Relaxed surfaces of WRuSi (Pnma)

Miller indices refer to the conventional cell with roughly a = 6.2 Å, b = 3.9 Å, c = 7.1 Å. A slab's termination, or an adsorbate's site, needn't be the most stable one. Unless it was free, the lattice is the bulk crystal's, which may come from another functional.

A (112) slab (20 Ru, 20 Si and 20 W atoms), relaxed in r2SCAN:
60
Lattice="7.2903 0 0 -3.4727 9.5839 0 0 0 25.5809" pbc="T T F"
Si -0.85 7.117 7.334
Si 2.115 4.875 7.493
Ru 0.498 9.155 7.552
Ru 1.308 2.756 7.954
Ru 4.245 3.897 8.066
W 4.074 6.603 8.112
W 5.988 1.739 8.204
Si 2.856 8.826 8.239
Si 3.414 1.688 8.263
W -0.511 4.737 8.362
Ru 1.408 6.869 8.472
W -1.916 9.295 8.484
Ru -1.069 7.086 9.812
Si 0.201 2.753 9.974
Si 4.78 5.129 9.973
W 2.254 4.453 10.116
W 0.86 9.302 10.094
Ru 6.989 0.474 10.379
Ru 2.243 1.639 10.367
W 4.879 2.443 10.483
W 3.484 7.333 10.545
Si 0.989 6.617 10.853
Ru -0.449 4.7 11.039
Si -1.661 8.98 11.067
Si 2.844 3.01 12.222
Ru 4.248 4.889 12.173
Si 5.607 0.603 12.283
W 0.355 2.298 12.547
W -1.195 6.911 12.636
Ru 1.567 7.956 12.681
W 3.103 0.529 12.945
Ru -3.131 9.068 12.9
W 1.554 5.142 13.034
Si 3.592 6.837 13.298
Ru 4.951 2.551 13.408
Si -0.935 4.43 13.359
Ru 2.358 2.741 14.542
Si 0.097 8.044 14.514
Si 0.92 0.823 14.728
W 5.715 0.107 15.036
W 4.32 4.997 15.098
Ru -0.335 5.802 15.214
Ru 2.21 6.966 15.202
W -0.345 2.987 15.465
W -2.423 7.723 15.487
Si 4.419 2.311 15.608
Si 1.708 4.687 15.607
Ru 2.977 0.354 15.769
Ru 0.501 0.572 17.108
W 0.352 7.729 17.097
W 2.42 2.703 17.219
Si -1.505 5.752 17.318
Si 2.87 8.198 17.342
W 3.211 5.701 17.377
W 5.125 0.837 17.469
Ru 4.954 3.544 17.515
Ru 0.601 4.685 17.627
Ru -2.062 7.869 18.029
Si -0.207 2.565 18.088
Si 2.759 0.323 18.246

A (210) slab (20 Ru, 20 Si and 20 W atoms), relaxed in r2SCAN:
60
Lattice="7.1247 0 0 0 9.7415 0 0 0 25.7335" pbc="T T F"
Si 4.307 0.043 7.441
Si 6.38 4.914 7.441
W 5.805 2.321 7.906
Ru 4.044 4.682 7.943
W 4.882 7.192 7.906
Ru 6.643 9.553 7.943
Ru 3.226 2.087 8.166
Ru 0.336 6.958 8.166
Si 1.006 1.568 8.606
Si 2.557 6.439 8.606
W 1.357 4.132 8.652
W 2.205 9.002 8.652
Si 4.41 3.235 9.872
Si 6.277 8.106 9.872
W 4.776 0.594 9.968
W 5.911 5.465 9.968
Ru 6.658 2.686 10.31
Ru 4.029 7.557 10.31
Ru 0.463 0.146 10.543
Ru 3.099 5.016 10.543
W 2.324 2.225 10.931
W 1.238 7.096 10.931
Si 0.862 4.487 11.158
Si 2.7 9.358 11.158
Si 6.186 1.246 12.156
Si 4.501 6.117 12.156
W 4.732 3.547 12.46
W 5.955 8.417 12.46
Ru 3.991 0.741 12.765
Ru 6.696 5.611 12.765
Ru 0.429 2.96 12.968
Ru 3.133 7.831 12.968
W 1.17 0.154 13.274
W 2.393 5.025 13.274
Si 2.623 2.455 13.578
Si 0.939 7.325 13.578
Si 6.262 4.084 14.575
Si 4.425 8.955 14.575
W 5.887 1.476 14.802
W 4.8 6.346 14.802
Ru 4.025 3.555 15.19
Ru 6.662 8.425 15.19
Ru 3.095 1.014 15.423
Ru 0.467 5.885 15.423
W 1.214 3.106 15.765
W 2.348 7.977 15.765
Si 0.848 0.465 15.862
Si 2.715 5.336 15.862
Si 4.568 2.132 17.127
W 5.768 4.44 17.082
Si 6.119 7.003 17.127
W 4.919 9.31 17.082
Ru 6.789 1.613 17.568
Ru 3.898 6.484 17.568
W 2.243 1.379 17.828
Ru 3.081 3.889 17.791
W 1.32 6.25 17.828
Ru 0.482 8.76 17.791
Si 0.745 3.657 18.292
Si 2.818 8.528 18.292

A (012) slab (20 Ru, 20 Si and 20 W atoms), relaxed in r2SCAN:
60
Lattice="6.2636 0 0 0 10.3163 0 0 0 26.9849" pbc="T T F"
Si 1.753 6.318 7.566
Ru 2.253 8.684 7.59
Si 4.627 9.015 7.651
W 3.275 1.098 7.946
Ru 4.189 6.7 8.033
W 2.979 4.164 8.274
Ru 1.057 2.454 8.601
Si 1.235 0.057 8.788
Si 5.011 2.795 8.784
W 6.134 5.122 8.819
Ru 5.278 0.433 9.224
W 0.229 7.939 9.155
W 3.211 8.856 9.917
Ru 2.24 6.159 9.991
Si 4.521 6.486 10.318
W 2.934 1.464 10.425
Si 1.595 3.873 10.375
Ru 4.053 4.132 10.617
Ru 0.943 9.975 11.129
W 6.055 2.257 11.363
Si 4.785 10.264 11.501
Si 1.461 7.719 11.572
W 0.098 5.417 11.75
Ru 5.315 8.036 11.855
Ru 2.174 3.419 12.556
W 3.28 6.092 12.676
Si 1.706 1.126 12.827
Si 4.54 3.74 12.89
Ru 4.023 1.435 13.168
W 2.995 9.078 13.198
Ru 0.892 7.295 13.817
W 6.127 9.969 13.787
Si 1.408 4.99 14.095
Si 4.838 7.604 14.158
W 0.149 2.638 14.309
Ru 5.306 5.311 14.429
Ru 2.184 0.694 15.129
W 3.23 3.313 15.235
Si 4.593 1.011 15.412
Si 1.653 8.782 15.484
W 2.923 6.473 15.622
Ru 4.074 9.072 15.856
Ru 0.921 4.597 16.368
Si 4.727 4.857 16.61
W 6.066 7.266 16.56
Si 1.389 2.244 16.667
Ru 5.372 2.571 16.994
W 0.079 10.19 17.068
W 3.36 0.791 17.829
Ru 2.146 8.296 17.761
W 3.002 3.607 18.166
Si 1.879 5.935 18.201
Si 4.367 8.673 18.197
Ru 4.188 6.276 18.384
W 6.111 4.566 18.71
Ru 1.057 2.03 18.952
W 0.143 7.632 19.038
Si 1.495 10.031 19.333
Ru 5.385 0.046 19.395
Si 4.885 2.412 19.418

A (111) slab (16 Ru, 16 Si and 16 W atoms), relaxed in r2SCAN:
48
Lattice="7.2903 0 0 1.9088 7.8124 0 0 0 26.1036" pbc="T T F"
Si 7.936 6.08 7.562
Si 7.44 2.157 7.666
W 2.08 3.979 7.878
Ru 6.603 4.278 8.185
Ru 2.32 1.31 8.5
W 4.841 2.04 8.604
Ru 6.808 0.155 8.684
Ru 4.238 4.73 9.032
W 6.021 6.948 9.185
Si 3.504 6.97 9.349
Si 2.836 2.999 9.977
W 1.506 5.268 9.958
W 7.622 2.506 10.302
Si 6.346 4.708 10.483
Si 5.603 0.725 10.611
Ru 4.902 2.965 11.063
W 2.983 0.661 11.193
Ru 2.302 7.697 11.366
W 4.27 5.719 11.718
Ru 7.002 6.578 11.73
Ru 2.331 3.547 12.136
Si 1.776 5.762 12.653
Si 0.989 1.688 12.756
W 6.932 3.949 12.938
W 5.74 1.233 13.165
Si 4.393 3.495 13.348
Si 5.514 7.233 13.45
Ru 3.051 1.635 13.968
Ru 7.579 6.418 14.373
W 3.021 7.276 14.386
Ru 4.989 5.299 14.738
W 2.398 4.522 14.91
Ru 7.769 2.218 15.041
Si 7.069 4.457 15.492
Si 6.325 0.474 15.621
W 5.049 2.677 15.801
Si 2.546 2.183 16.127
W 5.785 7.727 16.146
Si 3.786 6.025 16.754
W 8.56 6.047 16.919
Ru 1.143 0.453 17.072
Ru 5.863 5.027 17.42
W 7.831 3.143 17.5
Ru 3.062 3.873 17.604
Ru 6.069 0.904 17.919
W 3.301 1.203 18.225
Si 5.232 3.026 18.437
Si 6.645 6.915 18.542
